Relaxed surfaces of Mn3Sb (P63/mmc)

Miller indices refer to the conventional cell with roughly a = 5.8 Å, c = 4.6 Å. A slab's termination, or an adsorbate's site, needn't be the most stable one. Unless it was free, the lattice is the bulk crystal's, which may come from another functional.

A (0001) slab (36 Mn and 12 Sb atoms), relaxed in r2SCAN:
48
Lattice="5.7743 0 0 0.0048 9.9857 0 0 0 25.7865" pbc="T T F"
Sb 2.783 1.772 7.013
Sb 5.673 6.765 7.013
Mn 5.743 1.745 7.179
Mn 1.387 4.296 7.179
Mn 4.245 4.256 7.17
Mn 2.859 6.738 7.179
Mn 1.36 9.249 7.17
Mn 4.277 9.289 7.179
Mn 4.339 0.951 9.395
Mn 2.807 3.497 9.434
Mn 1.454 5.944 9.395
Mn 5.697 8.49 9.434
Mn 1.36 0.898 9.458
Sb 5.718 3.471 9.517
Mn 4.25 5.891 9.458
Sb 2.833 8.464 9.517
Mn 5.774 1.801 11.742
Sb 2.855 1.872 11.722
Mn 2.889 6.794 11.742
Sb 5.744 6.865 11.722
Mn 1.438 4.436 11.754
Mn 4.185 4.387 11.786
Mn 1.3 9.38 11.786
Mn 4.328 9.429 11.754
Mn 1.294 0.965 14.032
Mn 4.322 1.013 14.001
Mn 2.733 3.6 14.045
Mn 1.438 6.006 14.001
Mn 4.184 5.958 14.032
Mn 5.622 8.593 14.045
Sb 5.652 3.528 14.064
Sb 2.767 8.521 14.064
Sb 2.789 1.93 16.269
Mn 1.372 4.503 16.328
Sb 5.678 6.923 16.269
Mn 4.262 9.496 16.328
Mn 5.699 1.904 16.353
Mn 4.168 4.449 16.391
Mn 2.815 6.896 16.353
Mn 1.284 9.442 16.391
Mn 1.345 1.105 18.608
Mn 4.262 1.144 18.617
Mn 2.764 3.656 18.607
Mn 1.377 6.137 18.617
Mn 4.235 6.097 18.608
Mn 5.653 8.649 18.607
Sb 5.724 3.628 18.774
Sb 2.839 8.621 18.774

A (10-12) slab (60 Mn and 20 Sb atoms), relaxed in r2SCAN:
80
Lattice="11.075 0 0 -0.0549 11.5373 0 0 0 25.305" pbc="T T F"
Mn 8.901 1.398 7.272
Mn 8.882 4.47 7.272
Mn 8.874 7.166 7.272
Mn 8.855 10.239 7.272
Sb 0.036 2.927 8.071
Sb 0.009 8.695 8.071
Mn 0.024 0.027 8.238
Mn -0.004 5.796 8.238
Sb 6.989 2.947 8.713
Sb 6.961 8.716 8.713
Mn 7.238 0.077 8.915
Mn 7.211 5.846 8.915
Mn 2.232 1.547 9.192
Mn 2.269 4.384 9.218
Mn 2.205 7.316 9.192
Mn 2.242 10.152 9.218
Mn 9.303 4.382 9.95
Mn 9.275 10.151 9.95
Mn 9.37 1.462 9.984
Mn 9.343 7.231 9.984
Sb 4.529 0.096 10.05
Mn 4.513 2.944 10.135
Sb 4.501 5.864 10.05
Mn 4.485 8.712 10.135
Sb 0.536 0.085 11.027
Mn 0.617 2.984 10.958
Sb 0.508 5.854 11.027
Mn 0.59 8.753 10.958
Mn 6.93 1.58 11.248
Mn 6.826 4.535 11.232
Mn 6.902 7.349 11.248
Mn 6.799 10.304 11.232
Mn 2.787 1.569 11.905
Mn 2.845 4.341 11.924
Mn 2.759 7.338 11.905
Mn 2.818 10.109 11.924
Mn 9.004 0.106 12.375
Sb 9.116 3.036 12.358
Mn 8.977 5.874 12.375
Sb 9.088 8.804 12.358
Mn 5.236 0.131 12.93
Sb 5.097 2.97 12.947
Mn 5.209 5.9 12.93
Sb 5.07 8.739 12.947
Mn 0.293 1.665 13.381
Mn 0.351 4.437 13.4
Mn 0.266 7.434 13.381
Mn 0.324 10.205 13.4
Mn 7.387 1.471 14.073
Mn 7.283 4.425 14.057
Mn 7.359 7.239 14.073
Mn 7.256 10.194 14.057
Sb 2.63 0.152 14.278
Mn 2.521 3.022 14.347
Sb 2.603 5.92 14.278
Mn 2.493 8.79 14.347
Mn 9.7 3.062 15.17
Mn 9.673 8.831 15.17
Sb 9.712 0.141 15.255
Mn 4.843 4.544 15.321
Sb 9.685 5.91 15.255
Mn 4.816 10.312 15.321
Mn 4.91 1.623 15.355
Mn 4.883 7.392 15.355
Mn 0.869 1.622 16.087
Mn 0.906 4.459 16.113
Mn 0.841 7.39 16.087
Mn 0.878 10.227 16.113
Mn 7.002 0.16 16.39
Mn 6.975 5.928 16.39
Sb 7.225 3.058 16.592
Sb 7.197 8.827 16.592
Mn 3.142 0.21 17.067
Mn 3.115 5.979 17.067
Sb 3.102 3.079 17.234
Sb 3.074 8.847 17.234
Mn 5.331 1.536 18.033
Mn 5.312 4.608 18.033
Mn 5.304 7.304 18.033
Mn 5.285 10.376 18.033

A (20-21) slab (60 Mn and 20 Sb atoms), relaxed in r2SCAN:
80
Lattice="10.8834 0 0 2.9206 11.1616 0 0 0 25.5225" pbc="T T F"
Mn 7.884 2.236 7.233
Mn 8.65 5.192 7.238
Mn 9.344 7.817 7.233
Mn 10.111 10.772 7.238
Sb 5.931 4.372 7.401
Sb 7.392 9.952 7.401
Mn 5.358 1.528 7.686
Mn 6.818 7.109 7.686
Sb 9.55 3.373 9.202
Sb 11.011 8.954 9.202
Mn 8.76 0.556 9.266
Mn 3.348 0.708 9.285
Mn 4.125 3.394 9.339
Mn 10.22 6.136 9.266
Mn 4.809 6.288 9.285
Mn 5.585 8.975 9.339
Sb 2.115 5.403 9.472
Sb 3.575 10.984 9.472
Mn 6.762 2.608 9.723
Mn 7.484 5.419 9.712
Mn 8.222 8.189 9.723
Mn 8.944 11 9.712
Mn 1.444 2.646 9.78
Mn 2.904 8.227 9.78
Mn 4.793 1.72 11.407
Mn 10.349 1.797 11.444
Mn 6.254 7.301 11.407
Mn 11.81 7.378 11.444
Sb 5.609 4.525 11.537
Mn 11.129 4.519 11.502
Sb 7.07 10.106 11.537
Mn 12.589 10.1 11.502
Mn 2.085 0.927 11.784
Mn 2.857 3.658 11.822
Mn 3.545 6.507 11.784
Mn 4.317 9.239 11.822
Sb 7.61 0.927 11.862
Mn 8.456 3.72 11.949
Sb 9.071 6.508 11.862
Mn 9.917 9.301 11.949
Mn 0.859 2.811 13.574
Mn 2.32 8.392 13.574
Sb 0.245 0.024 13.66
Mn 5.77 0.024 13.739
Mn 6.459 2.873 13.7
Sb 1.705 5.605 13.66
Mn 7.231 5.605 13.739
Mn 7.919 8.454 13.7
Sb 3.706 2.006 13.986
Mn 9.07 2.013 14.021
Sb 5.167 7.587 13.986
Mn 10.53 7.593 14.021
Mn 9.85 4.734 14.079
Mn 4.522 4.811 14.115
Mn 11.31 10.315 14.079
Mn 5.983 10.392 14.115
Mn 7.872 3.885 15.743
Mn 9.332 9.466 15.743
Mn 1.832 1.112 15.811
Mn 2.554 3.923 15.8
Mn 3.292 6.693 15.811
Mn 4.014 9.504 15.8
Sb 7.201 1.129 16.05
Sb 8.661 6.709 16.05
Mn 4.507 0.243 16.238
Mn 5.191 3.137 16.183
Mn 5.967 5.824 16.238
Mn 6.651 8.718 16.183
Mn 9.979 0.395 16.256
Sb 10.649 3.158 16.321
Mn 11.439 5.976 16.256
Sb 12.109 8.739 16.321
Mn 3.958 5.003 17.837
Mn 5.418 10.584 17.837
Sb 3.384 2.16 18.122
Sb 4.845 7.741 18.122
Mn 0.665 1.34 18.285
Mn 1.432 4.295 18.289
Mn 2.126 6.921 18.285
Mn 2.892 9.876 18.289

A (30-31) slab (48 Mn and 16 Sb atoms), relaxed in r2SCAN:
64
Lattice="5.7743 0 0 2.7718 14.7451 0 0 0 27.5135" pbc="T T F"
Sb 5.729 2.115 6.991
Mn 4.184 14.456 7.226
Mn 6.941 14.467 7.346
Mn 2.886 2.031 7.403
Sb 5.714 6.379 8.561
Mn 1.387 3.911 8.693
Mn 4.239 3.908 8.791
Mn 2.859 6.265 8.896
Mn 1.429 1.178 9.411
Sb 2.737 13.367 9.401
Mn 5.581 13.423 9.472
Mn 4.311 1.226 9.565
Sb 5.696 10.613 10.09
Mn 7.193 8.196 10.215
Mn 4.217 8.168 10.294
Mn 2.854 10.611 10.324
Mn 1.364 5.509 10.934
Mn 2.771 3.071 10.987
Sb 5.71 3.025 11.1
Mn 4.252 5.515 11.059
Mn 0.04 0.192 11.799
Sb 2.882 0.254 11.807
Mn 4.171 12.484 11.848
Mn 7.132 12.488 11.779
Mn 2.723 7.36 12.531
Mn 4.174 9.826 12.543
Mn 7.105 9.823 12.453
Sb 5.659 7.334 12.635
Sb 2.856 4.554 13.346
Mn 1.342 2.061 13.449
Mn 4.374 2.061 13.406
Mn 5.777 4.537 13.462
Mn 2.683 11.661 14.043
Mn 4.085 14.138 14.099
Mn 7.118 14.138 14.057
Sb 5.603 11.645 14.159
Sb 2.8 8.865 14.87
Mn 4.285 6.373 14.962
Mn 5.736 8.839 14.974
Mn 1.354 6.376 15.053
Sb 2.806 1.2 15.698
Mn 5.647 1.262 15.706
Mn 1.327 3.711 15.726
Mn 4.288 3.715 15.658
Mn 4.208 10.684 16.446
Sb 2.749 13.174 16.405
Mn 5.688 13.128 16.518
Mn 7.095 10.69 16.571
Mn 5.606 5.588 17.182
Mn 4.242 8.03 17.211
Mn 7.041 8.003 17.29
Sb 2.763 5.585 17.416
Mn 1.377 0.228 17.94
Mn 2.878 2.775 18.034
Mn 4.258 0.276 18.094
Sb 5.722 2.832 18.104
Mn 5.601 9.934 18.609
Mn 4.22 12.291 18.714
Mn 7.072 12.288 18.812
Sb 2.746 9.819 18.944
Mn 5.573 14.168 20.102
Mn 1.518 1.732 20.159
Mn 4.275 1.743 20.279
Sb 2.73 14.084 20.515

A (30-31) slab (48 Mn and 16 Sb atoms, net moment 2.4 μB), relaxed in r2SCAN:
64
Lattice="5.7743 0 0 2.7718 14.7451 0 0 0 25.9604" pbc="T T F"
Sb 5.766 1.989 6.986
Mn 4.258 14.277 7.227
Mn 7.01 14.336 7.312
Mn 2.901 1.917 7.377
Sb 2.805 9.169 7.825
Mn 5.674 9.026 7.939
Mn 4.248 11.551 7.917
Mn 7.029 11.563 7.872
Sb 5.74 6.277 8.54
Mn 1.465 3.866 8.647
Mn 4.237 3.849 8.742
Mn 2.894 6.323 8.752
Mn 1.411 1.171 9.395
Mn 4.301 1.196 9.534
Sb 2.727 13.389 9.517
Mn 5.603 13.455 9.47
Mn 7.2 8.175 10.207
Mn 4.182 8.175 10.324
Mn 2.83 10.612 10.303
Sb 5.667 10.665 10.271
Mn 1.389 5.516 10.9
Mn 2.773 3.049 10.989
Mn 4.213 5.521 10.987
Sb 5.713 3.039 11.062
Sb 2.881 0.244 11.799
Mn 7.172 12.48 11.836
Mn 5.807 0.223 11.855
Mn 4.144 12.49 11.911
Mn 2.716 7.346 12.53
Mn 7.146 9.805 12.519
Sb 5.646 7.324 12.623
Mn 4.132 9.813 12.585
Sb 2.851 4.561 13.337
Mn 1.351 2.08 13.441
Mn 4.365 2.072 13.375
Mn 5.781 4.539 13.43
Mn 7.125 14.14 14.049
Mn 2.69 11.662 14.105
Mn 4.097 14.15 14.125
Sb 5.616 11.641 14.161
Sb 2.784 8.846 14.898
Mn 4.284 6.364 14.973
Mn 5.725 8.836 14.972
Mn 1.334 6.369 15.06
Mn 4.315 3.71 15.636
Sb 2.83 1.22 15.689
Mn 5.667 1.273 15.657
Mn 1.297 3.71 15.753
Mn 4.196 10.689 16.426
Sb 2.767 13.242 16.443
Mn 5.666 13.175 16.491
Mn 7.086 10.714 16.566
Mn 5.604 5.562 17.208
Mn 4.26 8.036 17.218
Mn 7.032 8.019 17.314
Sb 2.757 5.608 17.42
Mn 4.25 0.334 18.044
Mn 2.823 2.859 18.021
Mn 1.468 0.322 18.088
Sb 5.692 2.716 18.136
Mn 5.596 9.968 18.583
Mn 4.259 12.295 18.649
Mn 7.011 12.353 18.733
Sb 2.731 9.896 18.974

A (10-11) slab (24 Mn and 8 Sb atoms), relaxed in r2SCAN:
32
Lattice="5.7743 0 0 2.8503 6.8553 0 0 0 27.0979" pbc="T T F"
Mn 4.4 1.425 7.216
Mn 1.297 1.393 7.384
Sb 2.905 3.629 8.065
Mn 5.839 3.55 8.328
Sb 5.738 6.387 8.7
Mn 2.801 6.36 8.804
Mn 4.37 1.802 9.842
Mn 1.402 1.816 9.996
Mn 4.341 4.5 10.461
Mn 7.136 4.502 10.534
Mn 5.781 6.708 11.549
Sb 2.866 6.749 11.595
Mn 5.676 2.746 12.123
Sb 2.832 2.705 12.19
Mn 4.309 4.967 13.231
Mn 7.037 4.948 13.26
Mn 1.504 0.776 13.835
Mn 4.231 0.757 13.864
Sb 5.708 3.019 14.905
Mn 2.865 2.977 14.972
Sb 2.751 5.829 15.5
Mn 5.61 5.871 15.546
Mn 1.405 1.222 16.561
Mn 4.199 1.223 16.634
Mn 7.139 3.907 17.099
Mn 4.172 3.921 17.252
Mn 2.816 6.218 18.291
Sb 5.653 6.192 18.395
Mn 2.702 2.174 18.766
Sb 5.635 2.094 19.03
Mn 7.243 4.331 19.712
Mn 4.14 4.298 19.878

A (11-20) slab (48 Mn and 16 Sb atoms), relaxed in r2SCAN:
64
Lattice="9.176 0 0 -0.222 9.9832 0 0 0 25.7244" pbc="T T F"
Mn 0.906 4.257 7.325
Mn 5.494 4.257 7.325
Mn 3.181 5.646 7.434
Mn 7.769 5.646 7.434
Sb 1.005 1.707 8.389
Sb 5.593 1.707 8.389
Sb 3.196 8.235 8.428
Sb 7.784 8.235 8.428
Mn 0.908 6.628 8.603
Mn 5.496 6.628 8.603
Mn 3.223 3.352 8.675
Mn 7.811 3.352 8.675
Mn 0.873 9.197 9.846
Mn 5.461 9.197 9.846
Mn 3.353 0.713 9.901
Mn 7.941 0.713 9.901
Mn 0.971 4.198 9.956
Mn 5.559 4.198 9.956
Mn 3.232 5.803 10.083
Mn 7.82 5.803 10.083
Mn 1.082 1.617 11.244
Mn 5.67 1.617 11.244
Mn 3.179 8.368 11.359
Mn 7.767 8.368 11.359
Sb 3.309 3.315 11.536
Sb 7.897 3.315 11.536
Sb 0.928 6.654 11.491
Sb 5.516 6.654 11.491
Mn 3.375 0.78 12.715
Mn 7.963 0.78 12.715
Mn 0.857 9.228 12.682
Mn 5.445 9.228 12.682
Mn 0.979 4.202 13.009
Mn 5.567 4.202 13.009
Mn 3.274 5.737 13.042
Mn 7.862 5.737 13.042
Sb 1.044 1.667 14.189
Sb 5.632 1.667 14.189
Sb 3.204 8.311 14.233
Sb 7.792 8.311 14.233
Mn 0.953 6.597 14.366
Mn 5.541 6.597 14.366
Mn 3.272 3.365 14.48
Mn 7.86 3.365 14.48
Mn 0.9 9.162 15.642
Mn 5.488 9.162 15.642
Mn 3.383 0.784 15.768
Mn 7.971 0.784 15.768
Mn 1 4.269 15.823
Mn 5.588 4.269 15.823
Mn 3.259 5.768 15.879
Mn 7.847 5.768 15.879
Mn 1.13 1.63 17.049
Mn 5.718 1.63 17.049
Mn 3.223 8.337 17.121
Mn 7.811 8.337 17.121
Sb 3.349 3.275 17.335
Sb 7.937 3.275 17.335
Sb 0.935 6.73 17.296
Sb 5.523 6.73 17.296
Mn 0.95 9.319 18.29
Mn 5.538 9.319 18.29
Mn 3.447 0.725 18.4
Mn 8.035 0.725 18.4

A (21-31) slab (36 Mn and 12 Sb atoms), relaxed in r2SCAN:
48
Lattice="7.4243 0 0 3.5604 10.2845 0 0 0 24.9599" pbc="T T F"
Sb 8.136 10.073 7.098
Mn 7.06 1.169 7.564
Mn 1.227 3.278 8.099
Mn 10.353 8.829 8.131
Mn 5.479 10.06 8.188
Mn 3.627 4.825 8.386
Mn 3.466 1.97 8.587
Sb 5.18 7.197 8.662
Sb 5.933 3.302 8.966
Mn 7.787 8.343 9.209
Mn 7.387 5.636 9.699
Mn 5.613 0.411 9.755
Mn 2.456 6.837 9.891
Mn 0.749 1.509 10.042
Mn 4.039 9.101 10.562
Sb 2.22 3.992 10.664
Sb 3.04 0.102 10.911
Mn 4.809 5.283 10.964
Mn 6.321 7.522 11.416
Mn 4.467 2.523 11.516
Mn 6.953 3.648 11.641
Mn 8.846 8.741 11.713
Mn 8.487 5.997 12.231
Sb 6.764 0.848 12.359
Sb 3.651 7.248 12.608
Mn 1.931 2.098 12.736
Mn 3.464 4.448 13.325
Mn 5.13 9.639 13.252
Mn 4.095 0.575 13.548
Mn 5.948 5.574 13.451
Mn 5.606 2.814 14.002
Sb 7.374 7.995 14.053
Sb 8.196 4.103 14.3
Mn 9.938 9.28 14.403
Mn 9.663 6.587 14.927
Mn 0.535 1.261 15.075
Mn 4.802 7.684 15.214
Mn 3.03 2.462 15.268
Mn 6.188 10.039 15.756
Sb 4.484 4.796 16.001
Sb 5.235 0.901 16.304
Mn 6.958 6.126 16.38
Mn 6.787 3.273 16.579
Mn 8.494 8.33 16.775
Mn 3.622 9.553 16.835
Mn 1.768 4.806 16.864
Mn 3.348 6.927 17.403
Sb 5.838 8.308 17.866

A (11-21) slab (36 Mn and 12 Sb atoms), relaxed in r2SCAN:
48
Lattice="7.3168 0 0 -0.6401 7.4253 0 0 0 27.7627" pbc="T T F"
Sb 0.601 1.527 7.109
Mn 1.646 6.692 7.146
Mn 3.889 5.078 7.263
Mn 5.372 2.768 7.367
Mn 1.696 3.913 8.188
Mn 3.163 1.62 8.297
Sb 6.547 5.22 8.277
Mn 5.701 0.334 8.444
Mn 0.854 0.126 9.647
Mn 6.843 2.581 9.627
Mn 4.27 3.782 9.633
Sb 2.893 6.348 9.649
Mn 4.637 1.328 10.796
Mn 0.565 5.086 10.826
Sb 2.022 2.523 10.859
Mn 5.376 6.293 10.869
Mn 7.121 1.122 12.001
Sb 5.697 3.665 12.049
Mn 1.695 7.309 12.017
Mn 3.038 4.851 12.126
Mn -0.489 6.106 13.211
Mn 3.397 2.403 13.315
Mn 0.866 3.652 13.305
Sb 4.192 7.298 13.304
Mn 1.992 5.894 14.447
Sb 1.197 0.999 14.458
Mn 4.524 4.645 14.457
Mn 5.878 2.191 14.551
Mn 2.352 3.445 15.635
Mn 3.694 0.988 15.745
Sb -0.308 4.632 15.712
Mn 5.585 7.175 15.761
Mn 0.014 2.004 16.893
Mn 4.824 3.211 16.936
Sb 3.368 5.774 16.902
Mn 0.753 6.969 16.965
Mn 5.176 0.746 18.114
Sb 2.497 1.949 18.113
Mn 1.119 4.515 18.129
Mn 5.864 5.716 18.135
Mn 0.328 0.538 19.318
Sb 6.159 3.077 19.484
Mn 2.227 6.677 19.465
Mn 3.693 4.384 19.574
Mn 0.018 5.529 20.394
Mn 1.501 3.219 20.498
Mn 3.743 1.604 20.616
Sb 4.789 6.77 20.653
